Relaxed crystal structures

WNiOs (Ama2), relaxed in r2SCAN:
{"group": "Ama2", "cell": {"a": 4.311, "b": 4.68, "c": 8.027}, "sites": [["W", "4b", 0.25, 0.1765, 0], ["Ni", "4b", 0.25, 0.1558, 0.3278], ["Os", "4b", 0.25, 0.1658, 0.6726]]}

UNiOs (Imma), relaxed in r2SCAN:
{"group": "Imma", "cell": {"a": 5.427, "b": 4.767, "c": 7.334}, "sites": [["U", "4e", 0, 0.25, 0.6185], ["Ni", "4a", 0, 0, 0], ["Os", "4c", 0.25, 0.25, 0.25]]}

PaNiOs (Imma), relaxed in r2SCAN:
{"group": "Imma", "cell": {"a": 5.45, "b": 4.807, "c": 7.445}, "sites": [["Pa", "4e", 0, 0.25, 0.6226], ["Ni", "4a", 0, 0, 0], ["Os", "4c", 0.25, 0.25, 0.25]]}

NbNiIr (Imm2), relaxed in r2SCAN:
{"group": "Imm2", "cell": {"a": 2.907, "b": 3.592, "c": 8.187}, "sites": [["Nb", "2a", 0, 0, 0], ["Ni", "2a", 0, 0, 0.3334], ["Ir", "2a", 0, 0, 0.6698]]}

NbNiIr (Pmmn), relaxed in r2SCAN:
{"group": "Pmmn", "origin": 2, "cell": {"a": 2.775, "b": 3.761, "c": 8.173}, "sites": [["Ni", "2a", 0.25, 0.25, 0.0683], ["Ir", "2a", 0.25, 0.25, 0.4068], ["Nb", "2a", 0.25, 0.25, 0.762]]}

WNiIr (Imm2), relaxed in r2SCAN:
{"group": "Imm2", "cell": {"a": 2.731, "b": 3.713, "c": 7.995}, "sites": [["W", "2a", 0, 0, 0], ["Ni", "2a", 0, 0, 0.3355], ["Ir", "2a", 0, 0, 0.6702]]}

NbNiIr (Ama2), relaxed in r2SCAN:
{"group": "Ama2", "cell": {"a": 4.5, "b": 4.689, "c": 8.143}, "sites": [["Nb", "4b", 0.25, 0.2217, 0], ["Ni", "4b", 0.25, 0.1877, 0.3311], ["Ir", "4b", 0.25, 0.198, 0.6683]]}
